Relaxed structures: P63/mmc Er(10-10) on Fd-3m ZnAl2O4(100)

5 cells of Er(10-10) on 3 of ZnAl2O4(100), with [0001] along [011]; the film is strained by +3.3% and −4.2% in the plane and +0.2% along its normal. The learned potential PET-MAD placed the film on the substrate, for up to three pairs of terminations. DFT then relaxed up to 6 Å on each side of the interface, with the rest of the substrate held and the rest of the film rigid, and the same atoms of each slab alone.

The interface (Al54Er40O108Zn27), relaxed in r2SCAN+rVV10:
229
Lattice="5.7 0 0 0 17.1001 0 0 0 44.8" pbc="T T F"
O 1.222 3.282 7.15
O 1.222 8.982 7.15
O 1.222 14.682 7.15
O 4.199 5.044 7.642
O 4.199 10.744 7.642
O 4.199 16.444 7.642
Al 5.586 4.091 7.731
Al 5.586 9.791 7.731
Al 5.586 15.491 7.731
Zn 2.373 2.898 8.537
Zn 2.373 8.599 8.537
Zn 2.373 14.299 8.537
O 5.65 1.139 9.444
Al 4.188 5.674 9.364
O 5.65 6.839 9.444
Al 4.188 11.374 9.364
O 5.65 12.539 9.444
Al 4.188 17.074 9.364
O 0.074 4.367 9.505
O 0.074 10.068 9.505
O 0.074 15.768 9.505
O 2.756 1.27 9.571
O 2.756 6.97 9.571
O 2.756 12.67 9.571
O 2.735 4.435 9.731
O 2.735 10.135 9.731
O 2.735 15.835 9.731
Al 1.321 0.015 9.791
Al 1.321 5.715 9.791
Al 1.321 11.415 9.791
Zn 5.686 2.701 10.572
Zn 5.686 8.401 10.572
Zn 5.686 14.101 10.572
O 4.08 0.008 11.434
O 4.08 5.708 11.434
O 4.08 11.408 11.434
O 1.575 0.033 11.579
Al 2.866 1.433 11.596
Al 2.852 4.278 11.597
O 1.575 5.733 11.579
Al 2.866 7.133 11.596
Al 2.852 9.978 11.597
O 1.575 11.433 11.579
Al 2.866 12.833 11.596
Al 2.852 15.678 11.597
O 1.579 2.838 11.704
O 4.114 2.848 11.696
O 1.579 8.538 11.704
O 4.114 8.548 11.696
O 1.579 14.238 11.704
O 4.114 14.248 11.696
Zn 5.621 0 12.611
Zn 5.621 5.7 12.611
Zn 5.621 11.4 12.611
O 2.85 1.587 13.495
O 2.85 4.113 13.495
O 2.85 7.287 13.495
O 2.85 9.813 13.495
O 2.85 12.987 13.495
O 2.85 15.513 13.495
Al 1.425 2.85 13.61
Al 4.275 2.85 13.61
Al 1.425 8.55 13.61
Al 4.275 8.55 13.61
Al 1.425 14.25 13.61
Al 4.275 14.25 13.61
O 0 1.587 13.724
O 0 4.113 13.724
O 0 7.287 13.724
O 0 9.813 13.724
O 0 12.987 13.724
O 0 15.513 13.724
Zn 2.85 0 14.617
Zn 2.85 5.7 14.617
Zn 2.85 11.4 14.617
O 1.263 2.85 15.51
O 4.437 2.85 15.51
O 1.263 8.55 15.51
O 4.437 8.55 15.51
O 1.263 14.25 15.51
O 4.437 14.25 15.51
Al 0 1.425 15.625
Al 0 4.275 15.625
Al 0 7.125 15.625
Al 0 9.975 15.625
Al 0 12.825 15.625
Al 0 15.675 15.625
O 1.263 0 15.739
O 4.437 0 15.739
O 1.263 5.7 15.739
O 4.437 5.7 15.739
O 1.263 11.4 15.739
O 4.437 11.4 15.739
Zn 2.85 2.85 16.633
Zn 2.85 8.55 16.633
Zn 2.85 14.25 16.633
O 0 1.263 17.526
O 0 4.437 17.526
O 0 6.963 17.526
O 0 10.137 17.526
O 0 12.663 17.526
O 0 15.837 17.526
Al 1.425 0 17.64
Al 4.275 0 17.64
Al 1.425 5.7 17.64
Al 4.275 5.7 17.64
Al 1.425 11.4 17.64
Al 4.275 11.4 17.64
O 2.85 1.263 17.755
O 2.85 4.437 17.755
O 2.85 6.963 17.755
O 2.85 10.137 17.755
O 2.85 12.663 17.755
O 2.85 15.837 17.755
Zn 0 2.85 18.648
Zn 0 8.55 18.648
Zn 0 14.25 18.648
O 1.587 0 19.541
O 4.113 0 19.541
O 1.587 5.7 19.541
O 4.113 5.7 19.541
O 1.587 11.4 19.541
O 4.113 11.4 19.541
Al 2.85 1.425 19.655
Al 2.85 4.275 19.655
Al 2.85 7.125 19.655
Al 2.85 9.975 19.655
Al 2.85 12.825 19.655
Al 2.85 15.675 19.655
O 1.587 2.85 19.77
O 4.113 2.85 19.77
O 1.587 8.55 19.77
O 4.113 8.55 19.77
O 1.587 14.25 19.77
O 4.113 14.25 19.77
Zn 0.001 11.334 20.618
Zn 0.003 17.073 20.642
Zn 0.001 5.644 20.685
O 2.876 12.975 21.529
O 2.848 1.57 21.571
O 2.847 4.115 21.593
O 2.829 7.269 21.575
O 2.827 9.817 21.578
O 0.028 12.978 21.627
Al 1.467 14.267 21.633
Al 4.29 14.265 21.63
O 2.876 15.531 21.555
O 5.698 1.568 21.742
Al 1.429 2.849 21.715
Al 4.255 2.838 21.728
Al 1.396 8.54 21.684
Al 4.24 8.533 21.676
O 5.662 7.265 21.786
O 5.654 9.805 21.804
O 0.033 15.499 21.767
O 5.681 4.097 21.868
Zn 2.961 0.008 22.75
Zn 2.922 11.43 22.693
Zn 2.93 5.682 22.754
Al 0.049 12.784 23.407
O 1.329 14.143 23.483
O 4.484 14.174 23.503
Al 5.672 1.311 23.558
O 1.239 2.761 23.623
O 1.191 8.536 23.574
O 4.366 8.532 23.601
O 4.429 2.718 23.671
Al 5.65 7.08 23.665
Al 5.572 9.972 23.725
Al 0.02 15.566 23.701
Al 5.632 4.173 23.848
O 1.265 11.425 23.792
O 4.513 11.516 23.812
O 4.543 16.998 23.849
O 1.289 17.065 23.807
O 1.284 5.728 23.86
O 4.491 5.681 23.938
Zn 2.731 8.84 24.702
Zn 2.915 14.2 24.801
Zn 2.4 3.023 25.198
Al 1.627 10.935 25.513
Al 1.685 5.981 25.627
O 0.001 10.102 25.602
O 0.338 15.327 25.552
Al 1.549 16.754 25.578
O 0.024 4.039 25.729
O 2.957 7.364 26.045
O 0.236 0.718 26.307
Er 4.565 12.168 26.443
Er 4.484 5.689 26.533
Er 4.658 2.38 26.649
O 1.049 12.276 26.588
Er 4.361 16.122 26.687
Er 4.42 8.954 26.92
Er 1.508 14.325 27.378
Er 1.651 4.034 27.822
Er 1.559 7.407 28.049
Er 1.728 0.789 28.144
Er 1.768 11.041 28.406
Er 4.378 14.1 29.682
Er 4.449 3.863 29.898
Er 4.459 7.257 30.029
Er 4.543 10.715 30.021
Er 4.487 0.48 30.062
Er 1.581 15.83 30.857
Er 1.606 5.602 31.056
Er 1.637 9.048 31.105
Er 1.596 2.191 31.156
Er 1.581 12.49 31.211
Er 4.443 2.188 33.079
Er 4.443 5.609 33.079
Er 4.443 9.028 33.079
Er 4.443 12.448 33.079
Er 4.443 15.868 33.079
Er 1.595 0.482 34.21
Er 1.595 3.902 34.21
Er 1.595 7.322 34.21
Er 1.595 10.742 34.21
Er 1.595 14.162 34.21
Er 4.441 0.477 36.189
Er 4.441 3.897 36.189
Er 4.441 7.317 36.189
Er 4.441 10.737 36.189
Er 4.441 14.157 36.189
Er 1.589 2.188 37.343
Er 1.589 5.609 37.343
Er 1.589 9.028 37.343
Er 1.589 12.448 37.343
Er 1.589 15.868 37.343

The strained slab of P63/mmc Er(10-10) alone (Er40), relaxed in r2SCAN+rVV10:
40
Lattice="5.7 0 0 0 17.1001 0 0 0 24" pbc="T T F"
Er 4.429 2.228 6.926
Er 4.429 5.648 6.926
Er 4.429 9.068 6.926
Er 4.429 12.488 6.926
Er 4.429 15.908 6.926
Er 1.579 0.517 8.049
Er 1.579 3.937 8.049
Er 1.579 7.357 8.049
Er 1.58 10.777 8.049
Er 1.579 14.197 8.049
Er 4.43 0.519 9.886
Er 4.429 3.939 9.886
Er 4.429 7.359 9.886
Er 4.43 10.779 9.886
Er 4.429 14.199 9.886
Er 1.58 2.229 11.046
Er 1.58 5.648 11.046
Er 1.58 9.068 11.046
Er 1.58 12.488 11.046
Er 1.58 15.909 11.046
Er 4.433 2.225 13.067
Er 4.433 5.645 13.067
Er 4.433 9.065 13.067
Er 4.433 12.485 13.067
Er 4.433 15.905 13.067
Er 1.585 0.519 14.198
Er 1.585 3.939 14.198
Er 1.585 7.359 14.198
Er 1.585 10.779 14.198
Er 1.585 14.199 14.198
Er 4.43 0.513 16.177
Er 4.43 3.933 16.177
Er 4.43 7.353 16.177
Er 4.43 10.773 16.177
Er 4.43 14.193 16.177
Er 1.578 2.225 17.331
Er 1.578 5.645 17.331
Er 1.578 9.065 17.331
Er 1.578 12.485 17.331
Er 1.578 15.905 17.331

The interface (Al54Er40O108Zn27), relaxed in r2SCAN+rVV10:
229
Lattice="5.7 0 0 0 17.1001 0 0 0 44.8" pbc="T T F"
O 1.256 3.025 7.144
O 1.256 8.725 7.144
O 1.256 14.425 7.144
O 4.095 4.468 7.653
O 4.095 10.168 7.653
O 4.095 15.868 7.653
Al 5.627 3.745 7.819
Al 5.627 9.445 7.819
Al 5.627 15.145 7.819
Zn 2.728 3.066 8.285
Zn 2.728 8.767 8.285
Zn 2.728 14.467 8.285
O 5.605 1.133 9.322
O 5.605 6.833 9.322
O 5.605 12.533 9.322
Al 4.187 5.597 9.381
Al 4.187 11.297 9.381
Al 4.187 16.997 9.381
O 2.794 1.261 9.465
O 0.087 4.39 9.478
O 2.794 6.961 9.465
O 0.087 10.09 9.478
O 2.794 12.661 9.465
O 0.087 15.79 9.478
Al 1.339 0.062 9.692
O 2.712 4.457 9.709
Al 1.339 5.763 9.692
O 2.712 10.157 9.709
Al 1.339 11.463 9.692
O 2.712 15.857 9.709
Zn 5.699 2.673 10.528
Zn 5.699 8.373 10.528
Zn 5.699 14.073 10.528
O 4.083 0.008 11.385
O 4.083 5.708 11.385
O 4.083 11.408 11.385
O 1.557 0.072 11.496
Al 2.865 1.448 11.51
Al 2.824 4.289 11.547
O 1.557 5.772 11.496
Al 2.865 7.148 11.51
Al 2.824 9.99 11.547
O 1.557 11.472 11.496
Al 2.865 12.848 11.51
Al 2.824 15.69 11.547
O 4.112 2.855 11.636
O 4.112 8.555 11.636
O 4.112 14.255 11.636
O 1.567 2.847 11.655
O 1.567 8.547 11.655
O 1.567 14.247 11.655
Zn 5.629 0.003 12.556
Zn 5.629 5.702 12.556
Zn 5.629 11.403 12.556
O 2.85 1.587 13.437
O 2.85 4.113 13.437
O 2.85 7.287 13.437
O 2.85 9.813 13.437
O 2.85 12.987 13.437
O 2.85 15.513 13.437
Al 1.425 2.85 13.551
Al 4.275 2.85 13.551
Al 1.425 8.55 13.551
Al 4.275 8.55 13.551
Al 1.425 14.25 13.551
Al 4.275 14.25 13.551
O 0 1.587 13.666
O 0 4.113 13.666
O 0 7.287 13.666
O 0 9.813 13.666
O 0 12.987 13.666
O 0 15.513 13.666
Zn 2.85 0 14.559
Zn 2.85 5.7 14.559
Zn 2.85 11.4 14.559
O 1.263 2.85 15.452
O 4.437 2.85 15.452
O 1.263 8.55 15.452
O 4.437 8.55 15.452
O 1.263 14.25 15.452
O 4.437 14.25 15.452
Al 0 1.425 15.567
Al 0 4.275 15.567
Al 0 7.125 15.567
Al 0 9.975 15.567
Al 0 12.825 15.567
Al 0 15.675 15.567
O 1.263 0 15.681
O 4.437 0 15.681
O 1.263 5.7 15.681
O 4.437 5.7 15.681
O 1.263 11.4 15.681
O 4.437 11.4 15.681
Zn 2.85 2.85 16.574
Zn 2.85 8.55 16.574
Zn 2.85 14.25 16.574
O 0 1.263 17.467
O 0 4.437 17.467
O 0 6.963 17.467
O 0 10.137 17.467
O 0 12.663 17.467
O 0 15.837 17.467
Al 1.425 0 17.582
Al 4.275 0 17.582
Al 1.425 5.7 17.582
Al 4.275 5.7 17.582
Al 1.425 11.4 17.582
Al 4.275 11.4 17.582
O 2.85 1.263 17.697
O 2.85 4.437 17.697
O 2.85 6.963 17.697
O 2.85 10.137 17.697
O 2.85 12.663 17.697
O 2.85 15.837 17.697
Zn 0 2.85 18.59
Zn 0 8.55 18.59
Zn 0 14.25 18.59
O 1.587 0 19.483
O 4.113 0 19.483
O 1.587 5.7 19.483
O 4.113 5.7 19.483
O 1.587 11.4 19.483
O 4.113 11.4 19.483
Al 2.85 1.425 19.597
Al 2.85 4.275 19.597
Al 2.85 7.125 19.597
Al 2.85 9.975 19.597
Al 2.85 12.825 19.597
Al 2.85 15.675 19.597
O 1.587 2.85 19.712
O 4.113 2.85 19.712
O 1.587 8.55 19.712
O 4.113 8.55 19.712
O 1.587 14.25 19.712
O 4.113 14.25 19.712
Zn 0.001 5.702 20.588
Zn 0.003 11.407 20.616
Zn 0.002 17.095 20.615
O 2.857 1.571 21.498
O 2.851 4.117 21.487
O 2.849 7.281 21.489
O 2.857 9.828 21.499
O 2.844 12.984 21.521
O 2.844 15.517 21.52
Al 1.433 2.845 21.598
Al 4.273 2.849 21.596
Al 4.272 8.549 21.599
Al 1.431 8.554 21.6
Al 1.41 14.25 21.629
Al 4.253 14.25 21.641
O 0.003 1.585 21.737
O 0.01 4.107 21.686
O 0.01 7.292 21.689
O 0 9.816 21.733
O 5.672 12.991 21.762
O 5.672 15.511 21.76
Zn 2.928 5.699 22.622
Zn 2.973 0.012 22.663
Zn 2.974 11.388 22.664
O 1.268 2.875 23.484
O 4.41 2.88 23.496
O 1.264 8.523 23.486
O 4.408 8.52 23.502
O 1.218 14.253 23.537
Al 0.001 1.452 23.636
Al 5.678 4.297 23.569
Al 5.673 7.1 23.575
Al 5.698 9.949 23.638
O 4.388 14.254 23.63
O 4.52 5.695 23.676
Al 5.664 12.799 23.675
Al 5.664 15.706 23.666
O 4.538 0.041 23.819
O 1.322 5.696 23.783
O 1.325 11.409 23.752
O 4.537 11.363 23.825
O 1.322 17.096 23.753
Zn 2.822 2.964 24.629
Zn 2.815 8.44 24.637
Zn 2.682 14.253 24.73
Al 1.695 0.024 25.543
Al 1.697 11.379 25.541
Al 1.495 5.703 25.611
O 2.823 1.419 25.789
O 2.827 9.986 25.798
O 2.936 12.717 26.023
O 2.936 15.793 26.024
O 2.616 4.302 26.136
O 2.632 7.088 26.132
Er 4.607 0.457 26.608
Er 4.607 10.98 26.598
Er 4.656 4.125 26.916
Er 4.665 7.316 26.915
Er 4.42 14.27 26.905
Er 1.747 2.295 27.581
Er 1.748 9.154 27.61
Er 1.549 12.628 28.066
Er 1.551 15.909 28.085
Er 1.99 5.723 28.353
Er 4.588 2.249 29.792
Er 4.589 9.199 29.8
Er 4.738 5.725 30.014
Er 4.48 12.584 30.002
Er 4.481 15.964 30.008
Er 1.71 0.614 31.002
Er 1.711 10.835 31.001
Er 1.78 3.994 31.068
Er 1.781 7.457 31.064
Er 1.669 14.272 31.081
Er 4.59 0.594 33.051
Er 4.59 4.014 33.051
Er 4.59 7.434 33.051
Er 4.59 10.854 33.051
Er 4.59 14.274 33.051
Er 1.743 2.308 34.182
Er 1.743 5.728 34.182
Er 1.743 9.148 34.182
Er 1.743 12.568 34.182
Er 1.743 15.988 34.182
Er 4.588 2.303 36.16
Er 4.588 5.723 36.16
Er 4.588 9.143 36.16
Er 4.588 12.562 36.16
Er 4.588 15.982 36.16
Er 1.736 0.594 37.314
Er 1.736 4.014 37.314
Er 1.736 7.434 37.314
Er 1.736 10.854 37.314
Er 1.736 14.275 37.314
